Relaxed surfaces of RbTl3I6O18 (P-1)

Miller indices refer to the conventional cell with roughly a = 7.1 Å, b = 7.2 Å, c = 10.7 Å, alpha = 87.6°, beta = 72.5°, gamma = 72.2°. A slab's termination, or an adsorbate's site, needn't be the most stable one. Unless it was free, the lattice is the bulk crystal's, which may come from another functional.

A (001) slab (12 I, 36 O, 2 Rb and 6 Tl atoms), relaxed in r2SCAN:
56
Lattice="7.1342 0 0 2.2175 6.8056 0 0 0 34.4277" pbc="T T F"
O 7.866 5.204 8.046
O 5.628 3.582 8.064
Tl 5.163 6.587 8.19
I 7.4 3.497 8.405
O 0.269 0.802 8.872
O 2.812 2.655 8.854
I 3.987 3.113 10.139
I 8.815 6.624 10.147
O 4.933 0.548 10.176
O 7.24 3.745 10.226
O 3.811 4.921 10.173
O 0.272 0.638 11.612
O 2.942 2.602 11.599
Tl 7.873 2.82 12.139
Rb 5.418 6.218 12.153
O 5.685 3.156 12.625
O 8.259 5.021 12.694
O 4.825 0.79 13.959
I 4.615 2.581 14.042
O 3.631 5.141 14.039
O 1.356 1.905 14.059
I 1.979 5.89 14.087
O 5.749 2.997 15.383
O 8.388 4.963 15.458
I 1.182 2.28 15.868
O 3 2.209 16.111
O 0.774 0.568 16.308
Tl 5.401 5.746 16.256
O 3.845 4.571 18.12
Tl 8.569 6.199 18.172
O 1.618 2.929 18.317
I 3.437 2.859 18.56
O 3.364 0.176 18.97
O 6.003 2.142 19.045
I 4.856 6.055 20.34
I 7.138 2.558 20.386
O 3.262 3.234 20.369
O 3.205 6.803 20.389
O 6.928 4.349 20.469
O 3.493 0.118 21.734
O 6.067 1.983 21.802
Tl 3.88 2.319 22.289
Rb 8.552 5.727 22.275
O 1.677 2.537 22.829
O 4.346 4.501 22.816
O 4.512 1.394 24.201
O 0.808 0.217 24.255
I 7.766 2.026 24.288
O 6.82 4.591 24.251
I 5.155 5.321 24.281
O 1.807 2.484 25.573
O 4.349 4.337 25.555
I 4.352 1.642 26.023
Tl 8.807 5.358 26.238
O 6.124 1.557 26.363
O 6.104 6.741 26.382

A (100) slab (12 I, 36 O, 2 Rb and 6 Tl atoms), relaxed in r2SCAN with the first 20 atoms held:
56
Lattice="7.1578 0 0 0.4564 10.6608 0 0 0 28.7758" pbc="T T F"
Tl 6.894 3.049 12.201
O 6.199 5.146 12.431
I 3.603 1.103 12.552
O 4.678 2.609 12.647
O 2.345 9.5 12.745
I 0.591 9.96 12.755
O 6.992 7.539 13.253
O 5.175 10.591 13.353
O 2.824 5.491 13.582
O 7.278 3.216 14.422
Tl 3.953 8.042 14.354
O 2.631 1.96 14.904
O 0.243 0.549 15.155
I 0.688 6.017 15.223
Rb 4.42 4.065 15.437
I 0.995 2.112 15.652
O 1.44 7.581 15.72
O 6.21 6.17 15.971
Tl 4.888 0.088 16.52
O 1.563 4.914 16.453
O 5.302 1.777 7.993
O 0.693 10.556 8.103
Rb 2.417 1.564 8.441
O 5.136 9.784 8.446
I 5.548 3.993 8.87
I 5.9 0.328 8.994
O 3.898 3.726 9.53
O 5.82 5.665 9.541
O 6.717 3.073 9.974
Tl 3.2 8.668 9.956
O 3.779 0.624 10.828
O 1.821 6.103 11.058
O 7.242 9.255 11.162
I 6.449 6.802 11.64
I 2.981 4.976 11.839
O 4.704 7.296 11.779
O 1.96 3.445 11.89
O 0.465 0.984 12.053
O 5.909 2.729 17.503
O 2.129 0.857 17.746
O 4.09 8.16 17.701
I 1.612 8.829 18.211
O 6.992 9.25 18.244
O 4.197 5.487 18.542
I 5.254 7.036 18.511
Tl 1.986 5.138 18.555
O 1.351 7.183 19.011
O 2.805 3.163 19.126
I 5.96 3.152 19.244
O 7.061 4.643 19.264
I 2.471 1.359 19.443
O 4.242 0.948 19.535
O 2.073 9.659 19.758
O 7.105 1.913 19.883
O 5.131 7.581 20.211
Tl 6.337 9.872 20.779

A (011) slab (12 I, 36 O, 2 Rb and 6 Tl atoms), relaxed in r2SCAN with the first 22 atoms held:
56
Lattice="7.1342 0 0 -0.9609 12.5554 0 0 0 27.1228" pbc="T T F"
Tl -0.241 5.985 11.614
O 0.35 3.879 11.998
O 6.933 1.266 12.219
O 4.713 5.755 12.158
O 2.797 8.687 12.194
Tl 4.429 11.606 12.355
I 3.641 4.269 12.53
O 2.023 2.398 13.426
I 0.202 2.623 13.352
I 0.721 9.774 13.504
O 1.459 11.422 13.463
O 4.77 3.43 13.66
O 0.167 6.826 13.718
O 6.206 10.179 14.139
Rb 4.435 7.98 14.37
O 2.664 5.782 14.601
O 1.568 9.135 15.022
O 4.1 12.531 15.081
I 1.015 6.186 15.236
O 0.674 1.008 15.314
O 0.277 4.539 15.277
I 2.494 0.782 15.388
O 5.26 3.115 8.149
I 5.634 5.69 8.167
O 6.035 7.449 8.239
Rb 2.308 3.565 8.652
O 3.983 5.738 8.856
O 0.352 1.563 9.007
O -0.39 5.117 9.523
O 4.843 0.754 9.628
I 5.896 2.21 9.619
O 1.624 8.547 9.676
O 4.554 9.687 9.946
I 6.316 9.325 9.968
Tl 2.112 0.373 10.706
I 2.894 7.746 10.654
O 3.812 3.279 11.049
O -0.275 10.634 11.134
O 1.943 6.225 11.173
O 6.202 8.055 11.31
Tl 4.447 4.226 16.196
I 5.218 11.876 16.342
O 2.811 2.229 16.43
O 6.096 7.517 16.617
O 1.376 12.164 16.815
Tl 2.009 10.078 16.944
O 4.158 10.423 16.968
Tl 0.516 2.845 17.587
O 2.713 8.01 17.563
O 5.975 0.511 17.657
O 2.175 5.305 17.75
O 0.038 9.807 17.899
I 6.122 8.3 18.224
I 2.639 6.679 18.821
O 4.423 6.443 18.979
O 0.185 7.306 19.126

A (10-1) slab (18 I, 54 O, 3 Rb and 9 Tl atoms), relaxed in r2SCAN with the first 45 atoms held:
84
Lattice="7.1578 0 0 2.6666 14.2477 0 0 0 31.7934" pbc="T T F"
O 2.468 2.186 12.313
O 5.379 0.402 12.464
O 6.388 8.011 12.792
O 7.253 12.145 12.819
I 1.392 0.801 12.913
I 5.635 6.392 13.06
O 5.068 3.533 13.618
O 4 6.868 13.657
I 7.748 13.534 13.912
Rb 2.21 4.75 14.137
O 1.912 9.38 14.116
O 9.503 13.12 14.112
O 2.508 0.12 14.159
O 4.742 10.628 14.163
I 6.496 10.214 14.363
O 7.579 2.632 14.618
O 6.51 5.968 14.657
I 5.943 3.108 15.215
I 3.028 8.699 15.362
O 5.19 1.489 15.483
O 6.992 11.603 15.456
O 6.199 9.098 15.811
O 1.953 7.315 15.962
Tl 3.953 12.551 16.208
O 3.807 4.322 16.438
Tl 6.894 7.125 16.559
O 2.824 9.929 16.679
Tl 2.678 1.699 16.909
O 4.678 6.936 17.155
O 7.589 5.153 17.307
O 8.598 12.761 17.635
O 6.797 2.647 17.662
I 3.603 5.552 17.755
I 7.846 11.143 17.902
O 7.278 8.283 18.461
O 6.21 11.618 18.499
I 7.292 4.036 18.754
O 4.285 1.131 19.005
O 1.889 3.622 18.954
O 4.718 4.871 19.001
Rb 4.42 9.5 18.98
O 4.122 14.13 18.959
I 6.04 0.717 19.205
O 2.631 7.383 19.461
O 8.72 10.718 19.499
O 3.796 3.401 8.168
I 3.384 1.649 8.335
O 5.64 13.436 8.622
O 1.735 1.81 9.016
Rb 2.731 13.848 9.166
O 6.703 4.717 9.368
O 7.868 11.932 9.511
I 4.175 5.496 9.62
O 2.441 5.981 9.552
O 4.5 1.261 9.764
I 6.345 12.657 10.141
Tl 7.435 7.783 10.252
O 5.253 11.225 10.294
I 7.889 4.008 10.516
O 4.894 6.886 10.565
O 3.989 4.385 11.086
O 6.886 2.604 11.191
O 4.229 13.821 11.602
Tl 4.686 2.37 11.709
O 7.746 5.212 11.867
Tl 3.195 11.13 11.918
I 8.159 7.929 20.046
I 5.25 13.515 20.23
O 6.487 2.115 20.275
O 7.374 6.358 20.46
O 8.362 13.858 20.666
Tl 3.492 2.818 20.937
O 4.2 12.103 20.91
Tl 9.188 11.954 21.239
Tl 4.776 6.563 21.449
O 5.878 9.156 21.41
O 2.353 0.509 21.501
O 7.086 11.666 21.946
O 2.453 8.106 22.306
I 6.055 10.36 22.749
O 2.784 10.829 23.023
I 2.628 9.154 23.758
O 7.308 9.561 23.764
O 4.391 8.908 24.077
